Relaxed structures from a DFT study of atomic F adsorbed on fluorinated rutile SnO2(110), with 4.7 terminal F and 4.7 bridging F per nm²

They can include metastable forms and reference structures, such as a clean host or a free molecule. Learned potentials proposed many of the starting structures, and made any amorphous part.

A slab (F25O84Sn48, net moment 1 μB), relaxed in r2SCAN+rVV10 with the first 78 atoms held:
157
Lattice="11.7086 0 0 4.0184 10.9974 0 0 0 31" pbc="T T F"
F 2.622 1.834 5.001
F 5.241 3.667 5.001
F 7.865 5.499 5.001
F 10.487 7.33 5.001
F 13.108 9.16 5.001
F 4.019 10.996 5
F 7.162 0.92 5.77
F 9.783 2.751 5.77
F 12.404 4.586 5.769
F 3.317 6.419 5.77
F 5.939 8.251 5.77
F 8.559 10.085 5.769
Sn 11.705 0.003 6.897
Sn 2.618 1.837 6.897
Sn 5.239 3.67 6.898
Sn 7.86 5.502 6.898
Sn 10.481 7.336 6.897
Sn 13.102 9.168 6.897
O 9.626 0.186 7.003
O 4.697 1.655 7.011
O 12.247 2.019 7.004
O 7.318 3.487 7.01
O 3.159 3.853 7.006
O 9.939 5.321 7.011
O 5.781 5.686 7.006
O 12.559 7.154 7.012
O 8.402 7.519 7.005
O 3.473 8.987 7.01
O 11.023 9.352 7.005
O 6.094 10.82 7.011
Sn 5.851 0.004 7.1
Sn 8.472 1.837 7.101
Sn 11.093 3.67 7.098
Sn 13.714 5.503 7.1
Sn 4.627 7.336 7.1
Sn 7.248 9.169 7.099
O 7.161 0.921 8.353
O 9.782 2.755 8.352
O 12.402 4.587 8.352
O 3.316 6.42 8.352
O 5.937 8.254 8.352
O 8.558 10.087 8.352
O 11.704 0.006 8.982
O 2.617 1.838 8.983
O 5.239 3.671 8.984
O 7.86 5.503 8.984
O 10.481 7.336 8.983
O 13.102 9.17 8.983
Sn 1.308 0.92 10.277
Sn 3.929 2.753 10.277
Sn 6.55 4.586 10.278
Sn 9.171 6.419 10.278
Sn 11.792 8.252 10.277
Sn 14.413 10.085 10.277
O 9.217 0.771 10.363
Sn 7.162 0.921 10.416
O 5.106 1.071 10.364
O 11.839 2.604 10.364
Sn 9.783 2.753 10.415
O 7.727 2.903 10.363
O 2.751 4.437 10.364
Sn 12.404 4.586 10.414
O 10.348 4.736 10.364
O 5.373 6.27 10.362
Sn 3.317 6.42 10.415
O 12.969 6.569 10.362
O 7.994 8.103 10.363
Sn 5.938 8.252 10.415
O 3.882 8.402 10.363
O 10.614 9.936 10.362
Sn 8.559 10.085 10.415
O 6.503 10.235 10.362
O 11.706 0.004 11.594
O 2.618 1.837 11.595
O 5.239 3.671 11.595
O 7.86 5.504 11.595
O 10.482 7.336 11.595
O 13.102 9.169 11.594
O 3.311 6.42 12.45
O 5.934 8.255 12.448
O 8.558 10.091 12.448
O 7.163 0.926 12.451
O 9.78 2.754 12.452
O 12.405 4.59 12.452
Sn 11.703 0.004 13.629
Sn 2.62 1.839 13.629
Sn 5.241 3.674 13.624
Sn 13.098 9.169 13.624
O 9.649 0.153 13.671
O 4.678 1.689 13.683
O 12.273 1.983 13.677
O 7.3 3.528 13.714
O 3.185 3.82 13.671
O 9.919 5.35 13.68
Sn 7.871 5.511 13.66
O 5.818 5.657 13.691
O 12.53 7.184 13.713
Sn 10.471 7.328 13.66
O 8.42 7.495 13.673
O 3.448 9.016 13.683
O 11.038 9.307 13.691
O 6.07 10.854 13.678
Sn 5.854 0.003 13.758
Sn 8.475 1.837 13.776
Sn 11.097 3.665 13.764
Sn 13.714 5.501 13.775
Sn 4.627 7.333 13.758
Sn 7.244 9.176 13.754
O 7.173 0.885 15.051
O 9.799 2.743 15.061
O 12.409 4.568 15.06
O 3.346 6.396 15.051
O 5.934 8.263 15.054
O 8.551 10.093 15.054
O 11.701 0.006 15.689
O 2.618 1.843 15.689
O 5.219 3.689 15.678
O 7.903 5.551 15.75
O 10.423 7.313 15.75
O 13.093 9.195 15.677
O 7.976 8.13 16.847
Sn 1.295 0.939 16.941
Sn 3.927 2.762 16.942
O 7.7 2.887 16.946
Sn 6.559 4.568 16.908
O 12.994 6.589 16.946
Sn 11.807 8.238 16.907
Sn 14.406 10.09 16.941
O 9.247 0.731 17.042
O 5.099 1.133 17.004
O 2.779 4.396 17.042
O 3.825 8.43 17.003
O 6.465 10.289 17.003
Sn 7.177 0.9 17.136
O 11.859 2.576 17.052
Sn 9.772 2.749 17.147
Sn 12.413 4.595 17.147
O 10.345 4.741 17.063
O 5.418 6.253 17.051
Sn 3.332 6.398 17.136
Sn 9.2 6.378 17.144
Sn 5.865 8.294 17.128
O 10.616 9.888 17.051
Sn 8.546 10.168 17.128
F 2.63 1.827 18.269
F 5.247 3.666 18.254
F 7.882 5.162 18.301
F 10.794 7.2 18.301
F 13.104 9.161 18.254
F 4.021 10.987 18.269
F 8.447 7.454 18.699
F 7.142 0.924 19.033
F 9.754 2.726 19.043
F 12.441 4.604 19.043
F 3.322 6.44 19.032
F 5.89 8.359 19.018
F 8.476 10.167 19.018

A slab (F25O84Sn48, net moment 1 μB), relaxed in r2SCAN+rVV10 with the first 78 atoms held:
157
Lattice="11.7086 0 0 4.0184 10.9974 0 0 0 31" pbc="T T F"
F 2.622 1.834 5.001
F 5.241 3.667 5.001
F 7.865 5.499 5.001
F 10.487 7.33 5.001
F 13.108 9.16 5.001
F 4.019 10.996 5
F 7.162 0.92 5.77
F 9.783 2.751 5.77
F 12.404 4.586 5.769
F 3.317 6.419 5.77
F 5.939 8.251 5.77
F 8.559 10.085 5.769
Sn 11.705 0.003 6.897
Sn 2.618 1.837 6.897
Sn 5.239 3.67 6.898
Sn 7.86 5.502 6.898
Sn 10.481 7.336 6.897
Sn 13.102 9.168 6.897
O 9.626 0.186 7.003
O 4.697 1.655 7.011
O 12.247 2.019 7.004
O 7.318 3.487 7.01
O 3.159 3.853 7.006
O 9.939 5.321 7.011
O 5.781 5.686 7.006
O 12.559 7.154 7.012
O 8.402 7.519 7.005
O 3.473 8.987 7.01
O 11.023 9.352 7.005
O 6.094 10.82 7.011
Sn 5.851 0.004 7.1
Sn 8.472 1.837 7.101
Sn 11.093 3.67 7.098
Sn 13.714 5.503 7.1
Sn 4.627 7.336 7.1
Sn 7.248 9.169 7.099
O 7.161 0.921 8.353
O 9.782 2.755 8.352
O 12.402 4.587 8.352
O 3.316 6.42 8.352
O 5.937 8.254 8.352
O 8.558 10.087 8.352
O 11.704 0.006 8.982
O 2.617 1.838 8.983
O 5.239 3.671 8.984
O 7.86 5.503 8.984
O 10.481 7.336 8.983
O 13.102 9.17 8.983
Sn 1.308 0.92 10.277
Sn 3.929 2.753 10.277
Sn 6.55 4.586 10.278
Sn 9.171 6.419 10.278
Sn 11.792 8.252 10.277
Sn 14.413 10.085 10.277
O 9.217 0.771 10.363
Sn 7.162 0.921 10.416
O 5.106 1.071 10.364
O 11.839 2.604 10.364
Sn 9.783 2.753 10.415
O 7.727 2.903 10.363
O 2.751 4.437 10.364
Sn 12.404 4.586 10.414
O 10.348 4.736 10.364
O 5.373 6.27 10.362
Sn 3.317 6.42 10.415
O 12.969 6.569 10.362
O 7.994 8.103 10.363
Sn 5.938 8.252 10.415
O 3.882 8.402 10.363
O 10.614 9.936 10.362
Sn 8.559 10.085 10.415
O 6.503 10.235 10.362
O 11.706 0.004 11.594
O 2.618 1.837 11.595
O 5.239 3.671 11.595
O 7.86 5.504 11.595
O 10.482 7.336 11.595
O 13.102 9.169 11.594
O 7.163 0.919 12.458
O 9.777 2.747 12.456
O 12.406 4.587 12.451
O 3.318 6.419 12.454
O 5.938 8.25 12.451
O 8.567 10.089 12.456
Sn 11.705 0.005 13.631
Sn 2.619 1.835 13.631
Sn 5.24 3.669 13.631
Sn 7.862 5.502 13.632
Sn 10.482 7.336 13.631
Sn 13.103 9.169 13.63
O 9.652 0.152 13.689
O 4.673 1.688 13.687
O 12.273 1.986 13.684
O 7.295 3.522 13.686
O 3.183 3.818 13.687
O 9.918 5.354 13.683
O 5.806 5.652 13.687
O 12.538 7.185 13.685
O 8.426 7.484 13.685
O 3.452 9.019 13.684
O 11.048 9.316 13.689
O 6.07 10.851 13.683
Sn 5.86 0.009 13.791
Sn 8.464 1.831 13.791
Sn 11.093 3.668 13.759
Sn 13.715 5.502 13.771
Sn 4.628 7.335 13.771
Sn 7.25 9.169 13.76
O 7.162 0.921 15.094
O 9.791 2.759 15.06
O 12.401 4.584 15.062
O 3.317 6.419 15.064
O 5.942 8.255 15.062
O 8.551 10.08 15.06
O 11.706 0.007 15.696
O 2.62 1.831 15.696
O 5.238 3.672 15.693
O 7.866 5.5 15.696
O 10.479 7.335 15.696
O 13.107 9.163 15.692
Sn 3.932 2.75 16.941
Sn 6.552 4.583 16.941
Sn 11.792 8.253 16.941
Sn 14.412 10.086 16.941
O 9.234 0.744 17.015
Sn 1.308 0.919 16.95
O 5.091 1.095 17.017
O 11.864 2.57 17.048
O 7.71 2.925 17.015
O 2.774 4.401 17.035
O 5.399 6.237 17.034
Sn 9.172 6.418 16.951
O 12.945 6.599 17.036
O 8.017 8.068 17.05
O 3.862 8.435 17.036
O 10.634 9.911 17.013
Sn 9.789 2.756 17.133
Sn 12.408 4.587 17.146
O 10.327 4.769 17.052
Sn 3.318 6.418 17.146
Sn 5.936 8.249 17.147
Sn 8.555 10.081 17.133
O 6.479 10.266 17.05
Sn 7.163 0.919 17.25
F 11.698 0.005 18.276
F 2.627 1.833 18.276
F 5.216 3.705 18.269
F 7.86 5.494 18.277
F 10.484 7.343 18.276
F 13.13 9.129 18.268
F 9.729 2.71 19.031
F 12.402 4.579 19.045
F 3.318 6.418 19.044
F 5.943 8.255 19.045
F 8.616 10.125 19.031
F 7.713 0.123 19.116
F 6.618 1.709 19.119

A slab (F25O84Sn48, net moment 1 μB), relaxed in r2SCAN+rVV10 with the first 78 atoms held:
157
Lattice="11.7086 0 0 4.0184 10.9974 0 0 0 31" pbc="T T F"
F 2.622 1.834 5.001
F 5.241 3.667 5.001
F 7.865 5.499 5.001
F 10.487 7.33 5.001
F 13.108 9.16 5.001
F 4.019 10.996 5
F 7.162 0.92 5.77
F 9.783 2.751 5.77
F 12.404 4.586 5.769
F 3.317 6.419 5.77
F 5.939 8.251 5.77
F 8.559 10.085 5.769
Sn 11.705 0.003 6.897
Sn 2.618 1.837 6.897
Sn 5.239 3.67 6.898
Sn 7.86 5.502 6.898
Sn 10.481 7.336 6.897
Sn 13.102 9.168 6.897
O 9.626 0.186 7.003
O 4.697 1.655 7.011
O 12.247 2.019 7.004
O 7.318 3.487 7.01
O 3.159 3.853 7.006
O 9.939 5.321 7.011
O 5.781 5.686 7.006
O 12.559 7.154 7.012
O 8.402 7.519 7.005
O 3.473 8.987 7.01
O 11.023 9.352 7.005
O 6.094 10.82 7.011
Sn 5.851 0.004 7.1
Sn 8.472 1.837 7.101
Sn 11.093 3.67 7.098
Sn 13.714 5.503 7.1
Sn 4.627 7.336 7.1
Sn 7.248 9.169 7.099
O 7.161 0.921 8.353
O 9.782 2.755 8.352
O 12.402 4.587 8.352
O 3.316 6.42 8.352
O 5.937 8.254 8.352
O 8.558 10.087 8.352
O 11.704 0.006 8.982
O 2.617 1.838 8.983
O 5.239 3.671 8.984
O 7.86 5.503 8.984
O 10.481 7.336 8.983
O 13.102 9.17 8.983
Sn 1.308 0.92 10.277
Sn 3.929 2.753 10.277
Sn 6.55 4.586 10.278
Sn 9.171 6.419 10.278
Sn 11.792 8.252 10.277
Sn 14.413 10.085 10.277
O 9.217 0.771 10.363
Sn 7.162 0.921 10.416
O 5.106 1.071 10.364
O 11.839 2.604 10.364
Sn 9.783 2.753 10.415
O 7.727 2.903 10.363
O 2.751 4.437 10.364
Sn 12.404 4.586 10.414
O 10.348 4.736 10.364
O 5.373 6.27 10.362
Sn 3.317 6.42 10.415
O 12.969 6.569 10.362
O 7.994 8.103 10.363
Sn 5.938 8.252 10.415
O 3.882 8.402 10.363
O 10.614 9.936 10.362
Sn 8.559 10.085 10.415
O 6.503 10.235 10.362
O 11.706 0.004 11.594
O 2.618 1.837 11.595
O 5.239 3.671 11.595
O 7.86 5.504 11.595
O 10.482 7.336 11.595
O 13.102 9.169 11.594
O 7.159 0.928 12.449
O 9.783 2.761 12.45
O 8.553 10.09 12.448
O 12.399 4.589 12.452
O 3.316 6.425 12.452
O 5.93 8.255 12.45
Sn 11.699 0.007 13.624
Sn 2.614 1.839 13.629
Sn 5.239 3.675 13.629
Sn 7.86 5.51 13.624
O 9.639 0.145 13.689
O 4.671 1.692 13.68
O 12.269 1.988 13.67
O 7.298 3.524 13.684
O 3.184 3.818 13.676
O 9.919 5.363 13.715
O 5.804 5.655 13.67
O 12.539 7.185 13.681
Sn 10.491 7.346 13.66
O 8.438 7.492 13.69
O 3.44 9.02 13.714
Sn 13.09 9.164 13.659
O 11.039 9.33 13.671
O 6.067 10.851 13.684
Sn 5.845 0.014 13.754
Sn 8.473 1.839 13.758
Sn 11.094 3.673 13.775
Sn 13.716 5.5 13.764
Sn 4.625 7.336 13.776
Sn 7.246 9.169 13.758
O 7.151 0.931 15.054
O 9.794 2.72 15.051
O 12.419 4.577 15.06
O 3.32 6.402 15.06
O 5.966 8.231 15.051
O 8.552 10.099 15.054
O 11.691 0.035 15.677
O 2.61 1.844 15.689
O 5.236 3.681 15.69
O 7.836 5.528 15.678
O 10.52 7.388 15.749
O 13.04 9.15 15.749
O 10.593 9.967 16.844
Sn 1.297 0.93 16.941
Sn 3.913 2.776 16.941
Sn 6.545 4.6 16.942
O 10.318 4.724 16.943
Sn 9.177 6.405 16.907
O 3.903 8.426 16.945
Sn 14.425 10.074 16.907
O 5.064 1.129 17.004
O 11.864 2.568 17.046
O 7.717 2.971 17.001
O 5.397 6.234 17.046
O 6.443 10.267 17.001
O 9.214 0.727 17.052
Sn 7.145 1.008 17.128
Sn 9.794 2.737 17.136
O 2.768 4.413 17.055
Sn 12.39 4.585 17.146
Sn 3.322 6.433 17.147
O 12.963 6.578 17.059
O 8.037 8.091 17.053
Sn 5.95 8.236 17.137
Sn 11.818 8.215 17.144
Sn 8.483 10.131 17.128
F 11.703 0 18.253
F 2.619 1.827 18.269
F 5.248 3.665 18.269
F 7.865 5.504 18.253
F 10.502 6.997 18.301
F 13.411 9.036 18.3
F 11.064 9.29 18.698
F 7.076 1.011 19.018
F 9.755 2.766 19.032
F 12.368 4.569 19.043
F 3.346 6.447 19.043
F 5.938 8.283 19.033
F 8.505 10.198 19.018

A slab (F25O84Sn48, net moment 1 μB), relaxed in r2SCAN+rVV10 with the first 78 atoms held:
157
Lattice="11.7086 0 0 4.0184 10.9974 0 0 0 31" pbc="T T F"
F 2.622 1.834 5.001
F 5.241 3.667 5.001
F 7.865 5.499 5.001
F 10.487 7.33 5.001
F 13.108 9.16 5.001
F 4.019 10.996 5
F 7.162 0.92 5.77
F 9.783 2.751 5.77
F 12.404 4.586 5.769
F 3.317 6.419 5.77
F 5.939 8.251 5.77
F 8.559 10.085 5.769
Sn 11.705 0.003 6.897
Sn 2.618 1.837 6.897
Sn 5.239 3.67 6.898
Sn 7.86 5.502 6.898
Sn 10.481 7.336 6.897
Sn 13.102 9.168 6.897
O 9.626 0.186 7.003
O 4.697 1.655 7.011
O 12.247 2.019 7.004
O 7.318 3.487 7.01
O 3.159 3.853 7.006
O 9.939 5.321 7.011
O 5.781 5.686 7.006
O 12.559 7.154 7.012
O 8.402 7.519 7.005
O 3.473 8.987 7.01
O 11.023 9.352 7.005
O 6.094 10.82 7.011
Sn 5.851 0.004 7.1
Sn 8.472 1.837 7.101
Sn 11.093 3.67 7.098
Sn 13.714 5.503 7.1
Sn 4.627 7.336 7.1
Sn 7.248 9.169 7.099
O 7.161 0.921 8.353
O 9.782 2.755 8.352
O 12.402 4.587 8.352
O 3.316 6.42 8.352
O 5.937 8.254 8.352
O 8.558 10.087 8.352
O 11.704 0.006 8.982
O 2.617 1.838 8.983
O 5.239 3.671 8.984
O 7.86 5.503 8.984
O 10.481 7.336 8.983
O 13.102 9.17 8.983
Sn 1.308 0.92 10.277
Sn 3.929 2.753 10.277
Sn 6.55 4.586 10.278
Sn 9.171 6.419 10.278
Sn 11.792 8.252 10.277
Sn 14.413 10.085 10.277
O 9.217 0.771 10.363
Sn 7.162 0.921 10.416
O 5.106 1.071 10.364
O 11.839 2.604 10.364
Sn 9.783 2.753 10.415
O 7.727 2.903 10.363
O 2.751 4.437 10.364
Sn 12.404 4.586 10.414
O 10.348 4.736 10.364
O 5.373 6.27 10.362
Sn 3.317 6.42 10.415
O 12.969 6.569 10.362
O 7.994 8.103 10.363
Sn 5.938 8.252 10.415
O 3.882 8.402 10.363
O 10.614 9.936 10.362
Sn 8.559 10.085 10.415
O 6.503 10.235 10.362
O 11.706 0.004 11.594
O 2.618 1.837 11.595
O 5.239 3.671 11.595
O 7.86 5.504 11.595
O 10.482 7.336 11.595
O 13.102 9.169 11.594
O 7.161 0.921 12.454
O 9.782 2.754 12.453
O 12.403 4.588 12.452
O 3.314 6.421 12.453
O 5.937 8.254 12.452
O 8.559 10.088 12.454
Sn 11.705 0.005 13.632
Sn 2.618 1.839 13.633
Sn 5.24 3.672 13.636
Sn 7.858 5.504 13.634
Sn 10.48 7.337 13.631
Sn 13.102 9.17 13.632
O 9.649 0.154 13.683
O 4.674 1.689 13.69
O 12.271 1.987 13.683
O 7.295 3.521 13.684
O 3.184 3.82 13.685
O 9.915 5.355 13.689
O 5.803 5.654 13.679
O 12.536 7.187 13.686
O 8.424 7.486 13.681
O 3.45 9.02 13.684
O 11.046 9.319 13.683
O 6.071 10.853 13.685
Sn 5.851 0.005 13.774
Sn 8.472 1.837 13.771
Sn 11.093 3.67 13.77
Sn 13.714 5.503 13.771
Sn 4.626 7.336 13.768
Sn 7.249 9.17 13.767
O 7.162 0.92 15.066
O 9.783 2.752 15.064
O 12.408 4.581 15.062
O 3.318 6.42 15.064
O 5.939 8.252 15.06
O 8.558 10.082 15.068
O 11.706 0.005 15.695
O 2.619 1.836 15.696
O 5.242 3.68 15.701
O 7.849 5.511 15.696
O 10.472 7.348 15.692
O 13.102 9.173 15.694
Sn 1.307 0.922 16.948
Sn 3.93 2.756 16.947
Sn 9.174 6.417 16.942
Sn 11.791 8.254 16.946
Sn 14.412 10.089 16.948
O 9.24 0.741 17.043
O 5.081 1.103 17.04
O 11.862 2.571 17.041
O 7.701 2.937 17.039
O 2.776 4.407 17.045
Sn 6.55 4.593 16.968
O 10.331 4.768 17.023
O 5.392 6.247 17.044
O 12.939 6.602 17.018
O 3.863 8.439 17.037
O 10.636 9.904 17.044
O 6.476 10.263 17.047
Sn 9.781 2.757 17.149
Sn 12.404 4.587 17.148
Sn 3.31 6.424 17.149
O 8.007 8.066 17.061
Sn 5.935 8.251 17.14
Sn 7.161 0.923 17.152
Sn 8.558 10.085 17.153
F 11.706 0.004 18.278
F 2.619 1.836 18.276
F 5.236 3.671 18.283
F 7.906 5.471 18.268
F 10.481 7.335 18.272
F 13.104 9.167 18.274
F 7.158 0.922 19.049
F 9.783 2.761 19.046
F 12.396 4.593 19.044
F 3.242 6.464 19.041
F 8.549 10.089 19.05
F 5.904 8.315 19.064
F 5.989 6.387 19.937
